Relaxed structures from a DFT study of CrCp2 adsorbed on hydroxylated α-Al2O3(0001), with 15.3 bridging OH per nm²

They can include metastable forms and reference structures, such as a clean host or a free molecule. Learned potentials proposed many of the starting structures, and made any amorphous part.

The free adsorbate (C10CrH10, net moment 2 μB), relaxed in r2SCAN+rVV10:
21
C10CrH10
Cr 0.005 -0.023 -0.015
C 0.863 1.687 -0.914
C -0.567 1.82 -0.828
C -1.143 0.792 -1.644
C -0.085 0.046 -2.223
C 1.143 0.588 -1.78
H 1.593 2.321 -0.438
H -1.106 2.583 -0.29
H -2.197 0.61 -1.788
H -0.198 -0.828 -2.847
H 2.123 0.207 -2.023
C -0.646 -0.04 1.975
C 0.782 -0.211 1.942
C 1.054 -1.443 1.275
C -0.178 -2.027 0.9
C -1.229 -1.174 1.322
H -1.181 0.767 2.449
H 1.516 0.453 2.37
H 2.032 -1.843 1.056
H -0.294 -2.938 0.332
H -2.283 -1.348 1.169

A slab (Al49C10CrH31O84, net moment 2 μB), relaxed in r2SCAN+rVV10 with the first 35 atoms held:
175
Lattice="12.5758 0 0 -6.2879 10.891 0 0 0 28" pbc="T T F"
Al 0.001 0 5
Al 8.085 1.556 5
Al 3.594 3.112 5
Al -0.897 4.668 5
Al 7.187 6.224 5
Al 2.696 7.78 5
Al -1.796 9.335 5
O 11.002 0.59 5.137
O 1.299 1.069 5.137
O 3.871 1.453 5.137
O 6.511 2.146 5.137
O 9.383 2.625 5.137
O -0.621 3.009 5.137
O 2.019 3.702 5.137
O 4.892 4.181 5.137
O 7.464 4.565 5.137
O -2.472 5.258 5.137
O 0.401 5.737 5.137
O 2.972 6.121 5.137
O 5.612 6.814 5.137
O -4.091 7.293 5.137
O -1.519 7.677 5.137
O 1.121 8.369 5.137
O 3.994 8.848 5.137
O 6.565 9.233 5.137
O -3.37 9.925 5.137
O -0.498 10.404 5.137
O 2.074 10.789 5.137
Al 5.391 1.038 6.002
Al 0.899 2.594 6.002
Al 8.984 4.149 6.002
Al 4.492 5.705 6.002
Al 0.001 7.261 6.002
Al -4.49 8.817 6.002
Al 3.594 10.373 6.002
Al 2.696 0.519 6.28
Al 10.78 2.075 6.281
Al 6.289 3.631 6.281
Al 1.797 5.187 6.281
Al -2.694 6.743 6.281
Al 5.391 8.298 6.282
Al 0.899 9.854 6.281
O 4.275 0.065 7.281
O 6.789 0.559 7.278
O 9.598 0.933 7.279
O -0.216 1.621 7.281
O 2.297 2.115 7.277
O 5.106 2.489 7.278
O 7.868 3.177 7.281
O 10.382 3.671 7.278
O 0.614 4.045 7.279
O 3.376 4.733 7.28
O 5.891 5.227 7.278
O 8.699 5.6 7.279
O -1.115 6.289 7.28
O 1.399 6.783 7.278
O 4.208 7.156 7.279
O 6.97 7.844 7.282
O -3.092 8.338 7.278
O -0.283 8.712 7.279
O 2.479 9.4 7.28
O 4.993 9.894 7.279
O -4.775 10.268 7.279
Al 8.086 1.554 8.15
Al 3.594 3.11 8.148
Al -0.897 4.667 8.15
Al 7.188 6.221 8.153
Al 2.696 7.778 8.151
Al -1.795 9.334 8.151
Al -6.287 10.889 8.152
Al 5.389 1.038 8.61
Al 0.894 2.594 8.611
Al 8.98 4.15 8.612
Al 4.489 5.706 8.611
Al -0.002 7.263 8.611
Al -4.494 8.817 8.612
Al 3.592 10.373 8.612
O 8.36 0.121 9.461
O 11.187 0.478 9.469
O 1.112 0.965 9.467
O 3.868 1.676 9.461
O 6.693 2.035 9.47
O 9.198 2.519 9.465
O -0.622 3.233 9.466
O 2.199 3.587 9.468
O 4.707 4.075 9.461
O 7.461 4.788 9.466
O -2.289 5.146 9.467
O 0.214 5.633 9.465
O 2.969 6.346 9.461
O 5.795 6.7 9.473
O 8.299 7.188 9.468
O -1.521 7.9 9.463
O 1.305 8.258 9.467
O 3.809 8.744 9.467
O 6.565 9.456 9.466
O -3.188 9.813 9.469
O -0.684 10.299 9.465
Al 2.694 0.518 10.384
Al 10.782 2.073 10.39
Al 6.287 3.629 10.392
Al 1.795 5.186 10.385
Al -2.693 6.742 10.388
Al 5.391 8.297 10.391
Al 0.901 9.853 10.39
Al 12.555 0.02 10.724
Al 8.066 1.573 10.718
Al 3.573 3.131 10.714
Al -0.921 4.687 10.72
Al 7.166 6.244 10.727
Al 2.672 7.801 10.722
Al -1.816 9.354 10.721
O 6.934 0.448 11.6
H 4.831 0.613 11.599
O 9.605 1.097 11.565
O -0.422 1.541 11.63
O 2.457 2 11.622
O 5.108 2.668 11.576
O 7.673 3.099 11.622
O -2.047 3.556 11.608
H 8.429 3.711 11.639
O 0.617 4.219 11.583
O 3.173 4.662 11.599
O 6.047 5.11 11.619
H 3.919 5.286 11.609
O 8.709 5.768 11.569
O -1.32 6.21 11.627
O 1.549 6.668 11.612
H -0.567 6.825 11.647
O 4.212 7.323 11.575
O 6.765 7.765 11.631
O -2.941 8.226 11.613
O -0.276 8.88 11.568
O 2.27 9.321 11.626
O 5.143 9.778 11.612
O -4.766 10.44 11.573
O -2.209 10.886 11.618
H 0.327 2.159 11.662
H 7.517 8.38 11.655
H 3.019 9.94 11.654
H 2.887 1.699 12.428
H -1.659 3.273 12.44
H 6.446 4.802 12.437
H 1.943 6.394 12.444
H -2.545 7.939 12.439
H 5.536 9.497 12.442
H 7.283 0.182 12.455
H 9.774 1.329 12.478
H 5.212 2.93 12.496
H 0.739 4.552 12.473
H 8.877 6.022 12.476
H 4.359 7.603 12.478
H -0.091 9.111 12.478
H -4.613 10.721 12.475
H 6.992 2.319 13.636
H 5.003 0.515 13.741
H 2.524 3.565 13.749
H 4.588 5.226 13.761
C 6.518 1.95 14.537
C 5.486 0.974 14.594
C 3.039 3.897 14.639
C 4.157 4.769 14.64
Cr 4.811 2.878 15.511
C 5.133 0.771 15.949
C 6.812 2.357 15.879
C 2.783 3.495 15.973
C 4.606 4.917 15.989
H 7.574 3.06 16.176
H 4.354 0.112 16.305
H 2.008 2.811 16.288
H 5.419 5.543 16.324
C 5.945 1.621 16.761
C 3.747 4.121 16.825
H 5.934 1.672 17.838
H 3.792 4.044 17.9

A slab (Al49C10CrH31O84, net moment 2 μB), relaxed in r2SCAN+rVV10 with the first 35 atoms held:
175
Lattice="12.5758 0 0 -6.2879 10.891 0 0 0 28" pbc="T T F"
Al 0.001 0 5
Al 8.085 1.556 5
Al 3.594 3.112 5
Al -0.897 4.668 5
Al 7.187 6.224 5
Al 2.696 7.78 5
Al -1.796 9.335 5
O 11.002 0.59 5.137
O 1.299 1.069 5.137
O 3.871 1.453 5.137
O 6.511 2.146 5.137
O 9.383 2.625 5.137
O -0.621 3.009 5.137
O 2.019 3.702 5.137
O 4.892 4.181 5.137
O 7.464 4.565 5.137
O -2.472 5.258 5.137
O 0.401 5.737 5.137
O 2.972 6.121 5.137
O 5.612 6.814 5.137
O -4.091 7.293 5.137
O -1.519 7.677 5.137
O 1.121 8.369 5.137
O 3.994 8.848 5.137
O 6.565 9.233 5.137
O -3.37 9.925 5.137
O -0.498 10.404 5.137
O 2.074 10.789 5.137
Al 5.391 1.038 6.002
Al 0.899 2.594 6.002
Al 8.984 4.149 6.002
Al 4.492 5.705 6.002
Al 0.001 7.261 6.002
Al -4.49 8.817 6.002
Al 3.594 10.373 6.002
Al 2.696 0.519 6.281
Al 10.78 2.075 6.28
Al 6.289 3.631 6.281
Al 1.797 5.187 6.282
Al -2.694 6.742 6.281
Al 5.39 8.298 6.281
Al 0.899 9.854 6.281
O 4.275 0.066 7.281
O 6.789 0.559 7.278
O 9.597 0.933 7.279
O -0.217 1.621 7.28
O 2.298 2.116 7.278
O 5.106 2.489 7.279
O 7.868 3.178 7.281
O 10.382 3.671 7.277
O 0.615 4.045 7.279
O 3.377 4.733 7.282
O 5.89 5.227 7.278
O 8.699 5.601 7.279
O -1.114 6.289 7.28
O 1.399 6.783 7.279
O 4.208 7.156 7.28
O 6.97 7.845 7.281
O -3.092 8.339 7.278
O -0.283 8.712 7.279
O 2.479 9.401 7.281
O 4.992 9.894 7.277
O -4.775 10.268 7.278
Al -1.795 9.334 8.15
Al -6.287 10.89 8.148
Al 8.085 1.556 8.15
Al 3.595 3.11 8.153
Al -0.897 4.667 8.151
Al 7.187 6.222 8.151
Al 2.696 7.778 8.152
Al 5.387 1.038 8.612
Al 0.896 2.595 8.611
Al 8.981 4.152 8.611
Al 4.489 5.705 8.612
Al -0.002 7.262 8.613
Al -4.492 8.818 8.611
Al 3.589 10.373 8.611
O 8.361 0.121 9.466
O 11.181 0.475 9.468
O 1.114 0.963 9.461
O 3.868 1.677 9.466
O 6.694 2.034 9.467
O 9.196 2.521 9.465
O -0.624 3.235 9.461
O 2.202 3.588 9.473
O 4.705 4.076 9.468
O 7.461 4.789 9.464
O -2.288 5.146 9.467
O 0.215 5.633 9.467
O 2.971 6.345 9.466
O 5.795 6.701 9.469
O 8.299 7.187 9.466
O -1.522 7.9 9.462
O 1.306 8.258 9.469
O 3.807 8.745 9.467
O 6.563 9.455 9.461
O -3.188 9.814 9.47
O -0.683 10.298 9.465
Al 2.694 0.518 10.391
Al 10.778 2.075 10.385
Al 6.29 3.631 10.388
Al 1.798 5.186 10.391
Al -2.692 6.742 10.39
Al 5.389 8.298 10.384
Al 0.901 9.852 10.39
Al 12.556 0.02 10.714
Al 8.061 1.576 10.72
Al 3.573 3.132 10.726
Al -0.921 4.689 10.722
Al 7.166 6.243 10.722
Al 2.674 7.8 10.724
Al -1.815 9.352 10.718
O 6.935 0.444 11.608
H 4.836 0.6 11.638
O 9.599 1.108 11.584
O -0.419 1.551 11.598
O 2.454 1.998 11.619
H 0.326 2.174 11.609
O 5.116 2.657 11.569
O 7.663 3.098 11.627
O -2.044 3.556 11.612
H 8.416 3.713 11.647
O 0.619 4.212 11.575
O 3.172 4.654 11.631
O 6.042 5.115 11.613
O 8.707 5.769 11.568
O -1.323 6.209 11.626
O 1.55 6.667 11.612
O 4.217 7.329 11.573
O 6.773 7.775 11.619
O -2.947 8.228 11.601
H 7.526 8.393 11.6
O -0.276 8.877 11.565
O 2.272 9.321 11.631
O 5.152 9.78 11.622
O -4.773 10.448 11.576
O -2.208 10.879 11.621
H 3.924 5.269 11.655
H -0.575 6.829 11.654
H 3.022 9.938 11.662
H 7.324 0.162 12.44
H 2.852 1.691 12.437
H -1.65 3.283 12.445
H 6.438 4.827 12.439
H 1.943 6.385 12.442
H 5.581 9.48 12.428
H 9.72 1.442 12.473
H 5.284 2.91 12.476
H 0.766 4.494 12.478
H 8.892 6 12.479
H 4.37 7.61 12.475
H -2.597 7.962 12.455
H -0.107 9.109 12.478
H -4.67 10.713 12.495
H -2.884 10.12 13.643
H 7.704 8.316 13.748
H 11.513 0.481 13.751
H 1.004 2.138 13.762
C -3.36 9.754 14.544
C 12.027 0.813 14.641
C 0.571 1.683 14.641
C -4.392 8.778 14.601
Cr -5.067 10.684 15.514
C -3.068 10.162 15.886
C 11.768 0.414 15.975
C 1.019 1.833 15.991
C -4.747 8.576 15.957
H -2.306 10.865 16.184
H 1.832 2.458 16.326
H 7.05 7.918 16.312
H 4.704 10.624 16.29
C 0.157 1.039 16.827
C -3.936 9.427 16.767
H -3.948 9.48 17.845
H 0.201 0.964 17.901

A slab (Al49C10CrH31O84, net moment 2 μB), relaxed in r2SCAN+rVV10 with the first 35 atoms held:
175
Lattice="12.5758 0 0 -6.2879 10.891 0 0 0 28" pbc="T T F"
Al 0.001 0 5
Al 8.085 1.556 5
Al 3.594 3.112 5
Al -0.897 4.668 5
Al 7.187 6.224 5
Al 2.696 7.78 5
Al -1.796 9.335 5
O 11.002 0.59 5.137
O 1.299 1.069 5.137
O 3.871 1.453 5.137
O 6.511 2.146 5.137
O 9.383 2.625 5.137
O -0.621 3.009 5.137
O 2.019 3.702 5.137
O 4.892 4.181 5.137
O 7.464 4.565 5.137
O -2.472 5.258 5.137
O 0.401 5.737 5.137
O 2.972 6.121 5.137
O 5.612 6.814 5.137
O -4.091 7.293 5.137
O -1.519 7.677 5.137
O 1.121 8.369 5.137
O 3.994 8.848 5.137
O 6.565 9.233 5.137
O -3.37 9.925 5.137
O -0.498 10.404 5.137
O 2.074 10.789 5.137
Al 5.391 1.038 6.002
Al 0.899 2.594 6.002
Al 8.984 4.149 6.002
Al 4.492 5.705 6.002
Al 0.001 7.261 6.002
Al -4.49 8.817 6.002
Al 3.594 10.373 6.002
Al 2.694 0.521 6.281
Al 10.781 2.075 6.281
Al 6.289 3.63 6.28
Al 1.797 5.187 6.282
Al -2.694 6.742 6.28
Al 5.39 8.299 6.282
Al 0.9 9.854 6.281
O 4.274 0.066 7.279
O 6.79 0.559 7.276
O 9.6 0.931 7.279
O -0.217 1.623 7.279
O 2.297 2.117 7.276
O 5.109 2.489 7.277
O 7.87 3.175 7.282
O 10.381 3.672 7.278
O 0.614 4.047 7.278
O 3.378 4.734 7.28
O 5.89 5.226 7.277
O 8.698 5.601 7.28
O -1.117 6.291 7.283
O 1.397 6.783 7.279
O 4.208 7.156 7.28
O 6.97 7.843 7.281
O -3.094 8.337 7.28
O -0.286 8.711 7.279
O 2.48 9.399 7.281
O 4.995 9.892 7.28
O -4.776 10.266 7.279
Al 7.184 6.221 8.147
Al -1.798 9.337 8.144
Al 0.001 0.003 8.157
Al 8.09 1.55 8.152
Al 3.594 3.111 8.152
Al -0.897 4.666 8.153
Al 2.696 7.777 8.153
Al 5.389 1.04 8.607
Al 0.896 2.599 8.613
Al 8.981 4.143 8.611
Al 4.484 5.703 8.612
Al -0.005 7.263 8.613
Al -4.495 8.819 8.608
Al 3.598 10.37 8.614
O 8.366 0.117 9.464
O 11.194 0.467 9.47
O 1.111 0.965 9.457
O 3.872 1.687 9.453
O 6.698 2.025 9.47
O 9.203 2.515 9.467
O -0.624 3.238 9.462
O 2.202 3.599 9.465
O 4.709 4.075 9.466
O 7.458 4.778 9.462
O -2.294 5.147 9.466
O 0.206 5.637 9.47
O 2.967 6.345 9.465
O 5.793 6.693 9.47
O 8.289 7.187 9.473
O -1.531 7.905 9.472
O 1.302 8.258 9.469
O 3.811 8.741 9.471
O 6.57 9.441 9.473
O -3.192 9.819 9.469
O -0.675 10.296 9.453
Al 2.697 0.553 10.392
Al 10.795 2.066 10.386
Al 6.289 3.608 10.39
Al 1.791 5.189 10.396
Al -2.706 6.743 10.374
Al 5.394 8.291 10.394
Al 0.905 9.85 10.39
Al 0.01 0.003 10.735
Al 8.076 1.567 10.724
Al 3.576 3.14 10.724
Al -0.93 4.699 10.728
Al 7.146 6.2 10.715
Al 2.675 7.798 10.725
Al -1.804 9.375 10.7
O 4.092 0.009 11.58
O 6.948 0.438 11.614
H 4.832 0.637 11.607
O 9.618 1.092 11.569
O -0.406 1.544 11.607
O 2.431 2.031 11.576
H 0.356 2.15 11.603
O 5.112 2.644 11.57
O 7.67 3.086 11.628
O -2.045 3.557 11.614
H 8.43 3.692 11.643
O 0.609 4.233 11.575
O 3.177 4.666 11.621
O 6.032 5.078 11.612
H 3.921 5.292 11.643
O 8.705 5.78 11.556
O -1.35 6.237 11.621
O 1.539 6.676 11.603
O 4.216 7.319 11.571
O -3.002 8.291 11.62
O -0.291 8.882 11.575
O 2.275 9.319 11.629
O 5.174 9.765 11.621
O -4.735 10.551 11.632
H -0.593 6.848 11.653
O 6.743 7.699 11.658
H 7.584 8.167 11.697
H 3.024 9.939 11.652
H -4.321 9.697 11.792
H 7.341 0.147 12.44
H 2.657 1.692 12.448
H -1.649 3.28 12.444
H 6.421 4.802 12.445
H 9.784 1.347 12.476
H 5.246 2.914 12.479
H 0.759 4.437 12.499
H 8.907 5.936 12.477
H 1.881 6.408 12.459
H 4.376 7.58 12.478
H -2.62 8.002 12.455
H -0.15 9.161 12.481
H 5.564 9.512 12.461
H 2.627 3.832 13.644
H 5.168 0.94 13.821
H 0.617 2.057 13.757
H -3.213 10.22 13.776
C 2.178 3.442 14.55
C 1.11 2.51 14.607
C 4.637 0.597 14.697
C -2.763 10.611 14.675
Cr 2.876 1.616 15.566
C 2.607 3.712 15.88
C 4.877 0.99 16.041
C 0.866 2.193 15.973
C -3.224 10.444 16.013
H 3.401 4.386 16.164
H 0.114 1.51 16.337
H -4.052 9.825 16.325
H 5.655 1.658 16.376
C 1.795 2.938 16.776
C 3.903 0.343 16.873
H 3.848 0.397 17.948
H 1.838 2.953 17.854

A slab (Al49C10CrH31O84, net moment 2 μB), relaxed in r2SCAN+rVV10 with the first 35 atoms held:
175
Lattice="12.5758 0 0 -6.2879 10.891 0 0 0 28" pbc="T T F"
Al 0.001 0 5
Al 8.085 1.556 5
Al 3.594 3.112 5
Al -0.897 4.668 5
Al 7.187 6.224 5
Al 2.696 7.78 5
Al -1.796 9.335 5
O 11.002 0.59 5.137
O 1.299 1.069 5.137
O 3.871 1.453 5.137
O 6.511 2.146 5.137
O 9.383 2.625 5.137
O -0.621 3.009 5.137
O 2.019 3.702 5.137
O 4.892 4.181 5.137
O 7.464 4.565 5.137
O -2.472 5.258 5.137
O 0.401 5.737 5.137
O 2.972 6.121 5.137
O 5.612 6.814 5.137
O -4.091 7.293 5.137
O -1.519 7.677 5.137
O 1.121 8.369 5.137
O 3.994 8.848 5.137
O 6.565 9.233 5.137
O -3.37 9.925 5.137
O -0.498 10.404 5.137
O 2.074 10.789 5.137
Al 5.391 1.038 6.002
Al 0.899 2.594 6.002
Al 8.984 4.149 6.002
Al 4.492 5.705 6.002
Al 0.001 7.261 6.002
Al -4.49 8.817 6.002
Al 3.594 10.373 6.002
Al 2.696 0.519 6.282
Al 10.78 2.074 6.28
Al 6.289 3.632 6.281
Al 1.798 5.187 6.281
Al -2.696 6.744 6.281
Al 5.392 8.298 6.282
Al 0.899 9.853 6.28
O 4.276 0.066 7.282
O 6.789 0.558 7.276
O 9.597 0.933 7.279
O -0.218 1.624 7.284
O 2.296 2.115 7.279
O 5.106 2.488 7.279
O 7.868 3.176 7.28
O 10.381 3.671 7.28
O 0.612 4.044 7.28
O 3.378 4.732 7.28
O 5.894 5.226 7.279
O 8.699 5.599 7.279
O -1.115 6.29 7.279
O 1.4 6.782 7.276
O 4.211 7.155 7.278
O 6.97 7.847 7.28
O -3.092 8.341 7.277
O -0.282 8.713 7.278
O 2.481 9.399 7.28
O 4.992 9.895 7.279
O -4.775 10.271 7.279
Al 8.084 1.554 8.145
Al 3.595 3.11 8.149
Al -0.899 4.671 8.146
Al 2.7 7.774 8.15
Al 7.188 6.227 8.157
Al -1.796 9.334 8.156
Al -6.286 10.89 8.155
Al 5.383 1.034 8.611
Al 0.893 2.596 8.613
Al 8.981 4.153 8.608
Al 4.498 5.704 8.612
Al -0.001 7.266 8.608
Al -4.493 8.822 8.615
Al 3.593 10.366 8.611
O 8.357 0.111 9.46
O 11.181 0.48 9.468
O 1.106 0.971 9.471
O 3.869 1.679 9.466
O 6.688 2.024 9.469
O 9.191 2.518 9.467
O -0.631 3.24 9.474
O 2.201 3.59 9.467
O 4.71 4.074 9.467
O 7.469 4.775 9.469
O -2.292 5.153 9.473
O 0.221 5.632 9.456
O 2.975 6.34 9.46
O 5.805 6.692 9.471
O 8.299 7.189 9.459
O -1.517 7.91 9.457
O 1.311 8.251 9.464
O 3.814 8.738 9.466
O 6.563 9.462 9.465
O -3.186 9.823 9.467
O -0.681 10.3 9.469
Al 2.691 0.522 10.393
Al 10.77 2.076 10.375
Al 6.294 3.624 10.394
Al 1.801 5.184 10.383
Al -2.69 6.778 10.394
Al 5.406 8.289 10.392
Al 0.899 9.833 10.388
Al 12.545 0.031 10.73
Al 8.047 1.532 10.709
Al 3.576 3.13 10.717
Al -0.906 4.711 10.707
Al 7.2 6.224 10.735
Al 2.685 7.793 10.72
Al -1.813 9.369 10.735
O 4.068 0 11.633
O 6.936 0.416 11.618
O 9.603 1.115 11.559
O -0.449 1.57 11.623
O 2.444 2.012 11.61
O 5.11 2.666 11.59
O 7.653 3.044 11.625
H 8.488 3.524 11.635
O 10.473 3.621 11.619
O 0.613 4.212 11.572
O 3.181 4.66 11.614
O 6.073 5.097 11.614
H 3.922 5.291 11.593
O 8.741 5.89 11.633
O -1.301 6.228 11.604
O 1.555 6.664 11.604
H -0.556 6.851 11.639
O 4.223 7.316 11.568
O 6.777 7.761 11.612
O -2.961 8.258 11.579
H 7.542 8.362 11.646
O -0.273 8.868 11.563
O 2.28 9.312 11.625
O 5.138 9.78 11.611
H 3.042 9.915 11.645
O -4.778 10.457 11.574
H 4.814 0.621 11.665
H 0.308 2.18 11.651
H 9.176 5.057 11.839
H 7.341 0.119 12.437
H 2.833 1.728 12.441
H 1.933 6.399 12.446
H -2.729 7.894 12.436
H 9.778 1.296 12.482
H 5.231 3.006 12.479
H -1.73 3.327 12.456
H 0.765 4.498 12.473
H 6.422 4.865 12.482
H 4.366 7.543 12.489
H -0.105 9.093 12.477
H 5.509 9.5 12.451
H -4.6 10.686 12.485
H 4.108 5.135 13.708
H 6.167 6.87 13.666
H 6.88 2.333 13.835
H 8.699 4.273 13.911
C 4.589 5.568 14.575
C 5.682 6.478 14.553
C 7.221 2.824 14.736
C 8.195 3.853 14.768
Cr 6.352 4.684 15.583
C 4.286 5.261 15.924
C 6.061 6.742 15.906
C 6.753 2.609 16.057
C 8.348 4.283 16.121
H 6.843 7.413 16.224
H 5.994 1.899 16.349
H 3.521 4.577 16.258
H 9.033 5.039 16.472
C 5.192 5.981 16.765
C 7.446 3.508 16.93
H 5.194 5.985 17.843
H 7.345 3.558 18.003

The free adsorbate (C10CrH10, net moment 2 μB), relaxed in r2SCAN+rVV10:
21
C10CrH10
Cr -0.012 -0.01 -0.024
C 1.106 -1.309 1.186
C 1.99 -0.546 0.346
C 1.712 -0.902 -1.009
C 0.677 -1.867 -1.011
C 0.296 -2.122 0.33
H 1.087 -1.306 2.264
H 2.751 0.142 0.678
H 2.184 -0.484 -1.885
H 0.21 -2.288 -1.889
H -0.482 -2.8 0.646
C -0.207 2.045 0.375
C -1.061 1.289 1.253
C -2.034 0.626 0.441
C -1.789 0.968 -0.911
C -0.67 1.835 -0.962
H 0.606 2.688 0.672
H -1.005 1.259 2.329
H -2.806 -0.041 0.792
H -2.323 0.58 -1.765
H -0.231 2.245 -1.858
